Relaxed crystal structures

La2CoN (P-3m1), relaxed in r2SCAN:
{"group": "P-3m1", "cell": {"a": 3.812, "c": 14.192}, "sites": [["Co", "2d", "1/3", "2/3", -0.0003], ["La", "2c", 0, 0, 0.1591], ["N", "2d", "2/3", "1/3", 0.2832], ["La", "2d", "1/3", "2/3", 0.3639]]}

La7CoN2 (P-3m1), relaxed in r2SCAN:
{"group": "P-3m1", "cell": {"a": 3.795, "c": 45.859}, "sites": [["Co", "2d", "1/3", "2/3", 0.0019], ["La", "2c", 0, 0, 0.0472], ["La", "2d", "1/3", "2/3", 0.1162], ["La", "2c", 0, 0, 0.1953], ["N", "2d", "1/3", "2/3", 0.2223], ["La", "2d", "2/3", "1/3", 0.2578], ["N", "2c", 0, 0, 0.2936], ["La", "2d", "1/3", "2/3", 0.3205], ["La", "2c", 0, 0, 0.3993], ["La", "2d", "2/3", "1/3", 0.465]]}

Ac7CoN2 (P-3m1), relaxed in r2SCAN:
{"group": "P-3m1", "cell": {"a": 3.97, "c": 48.052}, "sites": [["Co", "2d", "1/3", "2/3", 0.0004], ["Ac", "2c", 0, 0, 0.0454], ["Ac", "2d", "1/3", "2/3", 0.1158], ["Ac", "2c", 0, 0, 0.193], ["N", "2d", "1/3", "2/3", 0.2233], ["Ac", "2d", "2/3", "1/3", 0.255], ["N", "2c", 0, 0, 0.2939], ["Ac", "2d", "1/3", "2/3", 0.3189], ["Ac", "2c", 0, 0, 0.3982], ["Ac", "2d", "2/3", "1/3", 0.4655]]}

Ac7CoN2 (P-3m1), relaxed in r2SCAN:
{"group": "P-3m1", "cell": {"a": 3.974, "c": 49.076}, "sites": [["Co", "2d", "1/3", "2/3", 0.0012], ["Ac", "2c", 0, 0, 0.0437], ["Ac", "2d", "1/3", "2/3", 0.1239], ["N", "2c", 0, 0, 0.1478], ["Ac", "2d", "2/3", "1/3", 0.1851], ["Ac", "2c", 0, 0, 0.2568], ["Ac", "2d", "1/3", "2/3", 0.3294], ["N", "2c", 0, 0, 0.3643], ["Ac", "2d", "2/3", "1/3", 0.3904], ["Ac", "2d", "1/3", "2/3", 0.4683]]}
